Relaxed structures from a DFT study of an O vacancy near the interface of orthorhombic Hf0.5Zr0.5O2(100) on amorphous SiO2

They can include metastable forms and reference structures, such as a clean host or a free molecule. Learned potentials proposed many of the starting structures, and made any amorphous part.

A periodic cell (Hf50O347Si74Zr50), relaxed in HSE06:
521
Lattice="11.3553 11.343 0 -11.2586 11.343 0 0 0 25.8547" pbc="T T T"
O -1.633 19.358 0.008
O -0.067 21.589 0.017
O 1.693 3.504 0.132
O -1.586 7.975 0.062
O -0.105 10.206 0.126
O -6.364 7.663 0.224
O -4.04 8.865 0.234
O -8.849 10.961 0.249
O -4.525 12.441 0.152
O 6.793 12.418 0.199
O 2.897 17.358 0.161
O 0.439 6.835 0.262
O 4.532 7.84 0.272
O 7.073 8.76 0.284
O 2.464 10.794 0.307
O -1.946 13.225 0.29
O 9.347 13.289 0.312
O 0.346 18.155 0.301
O 4.887 15.474 0.441
O -6.213 15.668 0.353
Zr -8.895 13.232 0.893
Zr -2.173 15.482 0.944
Hf 1.099 16.344 0.923
Zr -2.2 4.174 0.984
Hf -7.775 9.329 0.998
Zr 2.45 13.226 0.976
Hf 1.119 5.034 1.152
Zr -0.006 19.957 1.197
Zr 4.526 5.96 1.261
Zr 0.003 8.524 1.29
Zr -4.495 10.717 1.264
Zr 6.839 10.696 1.272
Hf -5.398 14.197 1.309
Zr 4.671 17.207 1.294
Hf -3.109 7.413 1.395
Hf 3.637 9.546 1.413
Hf 10.506 11.966 1.418
Hf 5.947 14.144 1.382
Hf -3.081 18.756 1.407
Hf -0.815 11.938 1.459
O 8.777 10.729 1.693
O 1.955 8.482 1.81
O -2.537 10.776 1.766
O 4.271 12.936 1.809
O -7.052 13.116 1.847
O -0.369 15.089 1.839
O -4.752 6.217 1.873
O -4.772 17.669 1.872
O 1.881 19.852 1.853
O -0.48 3.835 2.008
O -6.034 10.14 2.362
O -3.64 14.71 2.401
O 2.051 14.787 2.428
O 0.874 1.125 2.453
O 3.014 5.625 2.535
O 5.353 10.144 2.495
O 0.986 12.449 2.475
O 7.709 14.702 2.463
O -2.474 5.663 2.63
O -7.186 7.969 2.639
O -1.475 7.97 2.591
O -2.438 16.985 2.584
O -1.384 19.292 2.563
O 1.926 3.418 2.708
O -0.293 10.249 2.733
O -4.8 12.385 2.725
O 3.253 16.968 2.673
O -0.256 21.594 2.681
O 4.169 7.94 2.795
O 6.522 12.401 2.755
O -3.87 8.752 2.941
O 0.732 17.531 2.912
O 0.626 6.379 2.963
O 7.48 8.732 2.983
O -8.326 10.825 2.994
O 5.319 15.388 3.027
O -6.043 15.501 2.975
O -1.559 1.622 3.103
O 3.027 10.762 3.058
O -1.479 13.013 3.097
Zr -6.697 11.916 3.581
Zr 0.285 14.229 3.612
Zr -4.262 16.502 3.628
Zr 2.445 18.711 3.593
Zr 0.197 2.866 3.685
Zr -4.287 5.145 3.671
Zr 2.396 7.373 3.677
Zr -2.079 9.728 3.727
Zr 9.254 9.723 3.731
Zr 4.698 11.935 3.699
Hf -5.694 8.643 3.942
Hf 3.382 4.097 4.012
Hf 5.684 8.609 4.047
Hf -10.072 10.923 3.966
Hf 1.222 10.935 4.025
Hf -3.343 13.193 4.002
Hf 7.994 13.194 4.031
Hf 3.458 15.468 4.031
Hf -0.981 17.675 4.009
Hf -1.07 6.357 4.065
O -5.505 6.579 4.47
O 5.852 6.577 4.53
O 1.27 8.859 4.508
O 8.078 11.133 4.537
O -3.207 11.153 4.532
O -7.726 13.382 4.527
O 3.542 13.374 4.476
O -0.923 15.621 4.508
O 1.288 20.174 4.49
O -0.962 4.326 4.607
O -6.252 10.394 5.002
O 0.54 12.672 5.038
O -3.976 14.948 5.028
O 0.501 1.292 5.05
O 2.753 5.84 5.079
O -1.755 8.138 5.08
O 5.055 10.377 5.066
O 7.336 14.935 5.086
O 2.783 17.206 5.119
O -1.698 19.469 5.055
O 1.718 14.929 5.23
O -2.788 17.199 5.224
O 1.671 3.569 5.332
O -2.875 5.866 5.252
O -7.376 8.125 5.253
O 3.955 8.101 5.338
O -0.584 10.414 5.286
O -5.063 12.683 5.33
O 6.202 12.671 5.332
O -0.561 21.748 5.269
O 0.198 6.596 5.729
O -4.355 8.862 5.653
O 6.981 8.867 5.709
O -8.838 11.119 5.698
O 2.474 11.136 5.725
O -2.103 13.408 5.742
O 4.722 15.649 5.717
O -6.573 15.652 5.724
O 0.219 17.907 5.702
O 9.231 13.412 5.754
Zr -2.218 4.125 6.327
Zr 4.572 6.354 6.315
Zr 0.063 8.669 6.295
Zr -4.467 10.93 6.274
Zr 6.849 10.93 6.313
Zr -8.95 13.166 6.308
Zr 2.342 13.183 6.301
Zr -2.162 15.456 6.286
Zr 4.603 17.736 6.277
Zr 0.119 20.004 6.261
Hf -3.22 7.473 6.605
Hf -7.67 9.719 6.597
Hf 3.638 9.713 6.643
Hf -0.921 12.015 6.616
Hf 10.409 12.002 6.618
Hf -3.131 18.788 6.606
Hf 1.333 5.163 6.673
Hf -5.414 14.262 6.652
Hf 5.887 14.269 6.678
Hf 1.395 16.516 6.654
O -4.907 6.279 7.122
O -4.837 17.632 7.137
O 1.959 19.944 7.128
O -0.386 4.043 7.219
O 1.904 8.618 7.153
O -2.641 10.866 7.172
O 8.668 10.879 7.191
O -7.127 13.145 7.213
O 4.17 13.13 7.198
O -0.327 15.359 7.166
O 0.81 1.166 7.601
O -1.427 7.99 7.647
O -5.915 10.274 7.63
O 0.86 12.509 7.595
O -1.366 19.329 7.643
O 3.115 5.701 7.68
O 5.402 10.268 7.67
O -3.645 14.818 7.704
O 7.656 14.812 7.737
O 3.18 17.041 7.687
O -0.289 10.255 7.838
O -2.488 17.064 7.847
O -0.234 21.589 7.82
O -2.559 5.731 7.86
O -7.051 8.019 7.86
O 4.251 8.021 7.91
O 2.025 14.773 7.939
O 1.969 3.429 7.98
O -4.737 12.536 7.958
O 6.562 12.537 7.973
O -3.801 8.61 8.318
O 7.523 8.603 8.341
O 0.797 17.647 8.335
O -1.544 1.794 8.425
O 0.745 6.316 8.359
O -8.247 10.87 8.356
O 3.062 10.872 8.385
O -1.491 13.137 8.412
O 5.278 15.339 8.424
O -6.02 15.357 8.418
Zr -4.381 5.254 8.926
Zr 2.489 7.458 8.899
Zr -2.092 9.763 8.886
Zr 9.222 9.764 8.887
Zr -6.511 12.018 8.948
Zr 0.225 14.253 8.948
Zr -4.32 16.596 8.919
Zr 2.541 18.804 8.877
Zr 0.169 2.913 8.968
Zr 4.79 12.015 8.971
Hf -10.091 10.847 9.14
Hf -1.109 6.446 9.192
Hf 1.212 10.852 9.153
Hf -1.051 17.793 9.187
Hf -5.618 8.732 9.278
Hf 5.704 8.732 9.303
Hf -3.332 13.301 9.331
Hf 3.423 4.055 9.36
Hf 7.976 13.301 9.357
Hf 3.46 15.416 9.361
O 1.249 20.133 9.646
O -5.618 6.644 9.688
O 5.708 6.643 9.699
O 1.213 8.807 9.663
O -0.992 4.389 9.85
O -0.931 15.726 9.834
O -3.022 11.305 9.948
O 8.299 11.306 9.982
O -7.718 13.338 10.006
O 3.586 13.344 10.005
O 0.651 1.242 10.095
O 0.688 12.589 10.106
O -1.704 8.186 10.234
O -6.127 10.498 10.211
O 5.164 10.5 10.249
O -1.657 19.529 10.236
O 2.737 5.85 10.256
O 2.773 17.205 10.257
O -2.898 6.001 10.415
O -0.598 10.409 10.371
O -3.94 15.075 10.4
O 7.348 15.08 10.415
O -2.838 17.339 10.402
O -0.547 21.751 10.358
O -7.416 8.24 10.548
O 3.897 8.227 10.572
O -5.064 12.833 10.58
O 6.239 12.827 10.624
O 1.654 14.915 10.634
O 1.61 3.564 10.653
O -4.279 8.975 10.925
O 0.007 6.584 11.02
O 7.017 8.986 10.96
O -6.579 15.678 11.042
O 4.707 15.686 11.049
O 0.055 17.923 11.017
O -2.153 2.239 11.143
O -9.064 10.855 11.103
O 2.262 10.869 11.131
O -2.094 13.571 11.133
Zr 0.128 8.692 11.449
Zr 0.176 20.041 11.445
Zr -2.269 4.305 11.507
Zr 4.461 6.426 11.455
Zr -9.087 12.906 11.51
Zr 2.229 12.914 11.52
Zr -2.203 15.637 11.492
Zr 4.496 17.788 11.453
Zr -4.535 10.983 11.622
Zr 6.731 10.992 11.684
Hf -1.255 11.782 11.681
Hf 10.009 11.772 11.665
Hf -3.075 7.587 11.845
Hf -3.023 18.925 11.839
Hf 1.222 5.285 11.853
Hf 1.271 16.632 11.864
Hf -5.339 14.408 12.075
Hf 5.948 14.419 12.104
O -4.927 6.411 12.152
O 6.391 6.396 12.157
O 1.817 8.248 12.283
Hf -7.97 9.547 12.315
Hf 3.347 9.515 12.318
O 1.864 19.614 12.285
O -0.441 4.001 12.518
O 0.257 1.489 12.579
O -2.834 11.122 12.571
O 8.44 11.149 12.605
O 0.332 12.845 12.609
O -0.397 15.339 12.555
O 3.013 5.796 12.829
O 3.043 17.186 12.831
O -1.407 8.203 12.885
O -7.778 12.266 12.922
O -1.362 19.545 12.885
O -0.309 21.694 12.938
O -2.531 5.828 13.003
O -0.325 10.345 12.959
O -6.098 10.369 13.008
O 3.5 12.347 12.985
O -2.472 17.167 12.975
O 5.162 10.413 13.08
O -5.153 12.607 13.055
O 6.111 12.635 13.125
O 4.625 7.745 13.191
O -6.695 7.758 13.188
O -3.797 15.169 13.21
O 7.494 15.179 13.222
O 1.892 3.223 13.289
O 1.956 14.636 13.279
Si 0.268 2.863 13.405
Si 0.349 14.22 13.437
O -4.015 8.306 13.534
O 7.297 8.296 13.54
O -6.731 14.715 13.534
Si 6.116 7.248 13.576
Si -5.203 7.265 13.57
O 4.586 14.788 13.573
Si -6.424 11.819 13.698
O 0.816 5.814 13.788
Si 4.831 11.865 13.784
O 0.849 17.21 13.787
Si -0.945 9.282 14.03
Si -0.921 20.64 14.023
Si -3.505 5.175 14.149
Si -3.431 16.51 14.129
O 2.73 9.829 14.194
O -8.582 9.873 14.193
Si 2.297 6.07 14.326
Si 2.326 17.489 14.329
Si 3.18 3.45 14.378
Si 3.226 14.873 14.393
O -4.827 6.046 14.611
O -4.754 17.369 14.612
O -0.32 2.637 14.841
O 0.333 8.705 14.814
O 0.367 20.099 14.815
O -0.126 13.961 14.907
O -2.069 9.591 15.148
O 9.212 9.597 15.144
O 2.91 4.826 15.167
O 2.56 7.389 15.186
Si 1.906 8.874 15.183
O 2.953 16.254 15.173
O 2.577 18.802 15.208
Si 1.931 20.294 15.197
O -6.399 11.937 15.311
O 4.81 12.009 15.41
O -2.525 16.326 15.447
O -2.644 4.971 15.495
O -8.323 13.614 15.46
O 2.947 13.724 15.499
O -10.921 11.605 15.968
O 0.576 11.575 16.06
Si -0.254 1.741 16.182
Si -0.063 13.038 16.232
Si -7.049 13.066 16.284
Si 4.175 13.165 16.385
O -1.669 18.677 16.408
O -1.789 7.321 16.45
O -6.118 14.395 16.485
Si -2.057 8.914 16.635
O -1.608 12.782 16.613
O 9.566 12.9 16.639
O 5.168 14.45 16.568
Si -2.018 20.252 16.627
Si -1.902 5.737 16.727
O 1.84 9.429 16.718
Si -1.774 17.089 16.672
O 1.833 20.904 16.717
O -0.5 4.985 17.018
O -0.392 16.301 16.987
O 0.579 2.624 17.244
Si 0.633 10.39 17.193
O -3.636 14.291 17.175
Si 0.584 21.835 17.162
O 0.679 13.937 17.35
O -3.476 9.128 17.437
O 7.818 9.066 17.437
O -0.797 9.617 17.392
O -0.8 20.999 17.411
O 7.58 14.354 17.451
Si -5.083 14.777 17.667
O -7.388 12.485 17.751
Si -2.461 13.416 17.818
Si 6.11 14.873 17.812
O 3.73 12.718 17.885
Si 8.814 13.471 17.943
Si -0.16 3.796 18.079
O -2.658 5.52 18.122
Si -0.13 15.129 18.094
O -5.04 16.34 18.098
O -2.533 16.904 18.066
O 6.162 16.456 18.178
O -10.513 11.373 18.498
O 0.956 11.122 18.597
O -1.475 3.072 18.729
O -3.067 12.213 18.683
O -1.479 14.402 18.653
O 8.263 12.227 18.793
Si 7.143 8.836 18.924
Si -4.207 8.87 18.89
O -5.474 13.845 18.928
Si -3.948 5.773 19.023
Si -3.839 17.057 18.956
O -5.83 8.946 19.148
O 5.589 14.049 19.097
O 0.784 4.341 19.236
Si -6.844 13.025 19.184
O -3.931 7.346 19.3
O 5.552 9.051 19.279
O 0.701 15.678 19.333
O -3.97 18.62 19.271
Si 4.273 13.156 19.369
O 1.278 18.24 19.695
O 1.628 6.796 19.797
O 7.952 9.836 19.908
O -3.56 9.937 19.913
O -7.854 14.045 19.914
Si -10.914 11.004 20.022
Si -2.754 11.328 19.99
Si 0.357 10.751 20.051
O -1.202 11.028 20.096
Si 8.58 11.312 20.081
O 0.74 20.78 20.083
O -6.529 11.823 20.183
O 4.697 11.843 20.185
O 0.593 9.181 20.251
O 10.15 11.229 20.311
O -3.851 5.038 20.447
Si 1.238 5.336 20.391
O -8.178 8.587 20.412
O 3.307 13.981 20.394
O -3.625 16.306 20.364
Si 1.197 16.773 20.375
O 3.158 8.82 20.529
Si -6.578 8.666 20.583
Si 1.617 19.557 20.579
Si 1.706 8.129 20.717
Si 4.768 8.802 20.699
O -6.113 15.866 20.823
O 2.677 16.432 20.898
O -10.117 11.89 21.097
Si -7.49 15.081 21.111
O 2.537 4.761 21.153
O 1.034 11.65 21.194
O -6.066 7.329 21.346
O -3.143 12.19 21.273
O 5.114 15.639 21.266
O 5.15 7.413 21.427
O 7.97 12.058 21.354
Si 3.585 15.226 21.43
O 0.069 5.561 21.494
Si -4.656 15.897 21.535
O -6.191 9.807 21.652
Si -6.513 11.371 21.74
Si 6.629 15.906 21.713
O 0.233 16.849 21.679
O 5.192 9.947 21.771
Si 4.738 11.488 21.769
O -4.205 14.474 22.116
O 1.092 19.28 22.091
O 1.287 7.736 22.242
O 7.311 14.542 22.216
O -7.928 11.553 22.44
O 3.305 11.655 22.444
Si -3.99 12.915 22.406
Si 7.276 12.959 22.462
O -7.212 14.332 22.51
Si 1.73 11.891 22.61
Si -9.45 12.045 22.557
O -5.376 12.127 22.586
O 5.751 12.442 22.588
O -4.707 17.009 22.718
Si 0.45 6.444 22.811
Si 0.482 17.965 22.833
O -4.802 5.69 22.877
Si 5.397 6.791 22.9
Si -5.823 6.953 22.907
O 3.325 14.986 23.017
O 1.732 2.211 23.122
O 1.416 13.37 23.188
O 4.08 6.121 23.528
O -10.153 11.025 23.618
O 1.467 5.632 23.722
O -0.863 6.737 23.702
O 1.201 10.825 23.726
O 4.144 17.979 23.659
O -0.879 18.129 23.683
O -5.126 8.164 23.751
O 8.118 12.748 23.831
O -3.124 12.8 23.772
Si -8.206 14.292 23.845
O 5.898 8.004 23.88
O 1.649 17.563 23.86
Si 2.502 14.156 24.139
Si 2.918 5.236 24.294
Si 2.876 18.278 24.652
O 3.333 13.09 25.007
O -7.723 13.325 25.041
O 2.73 19.812 25.126
Si -5.42 8.675 25.238
Si -10.209 11.115 25.212
Si -1.069 6.454 25.306
Si 5.659 8.671 25.314
Si 1.113 11.045 25.308
Si -3.316 13.262 25.28
Si 7.968 13.283 25.322
Si -1.113 17.818 25.272
O 1.859 14.913 25.482
O -0.612 16.169 25.523
O -6.091 10.104 25.601
O -3.784 14.769 25.615
O -0.632 4.846 25.656
O 5.161 10.172 25.706
O 7.448 14.769 25.684
O 0.534 1.21 25.761
O 2.865 5.772 25.84
O -2.678 5.931 25.832
O 0.654 12.518 25.826
O -2.647 17.258 25.837
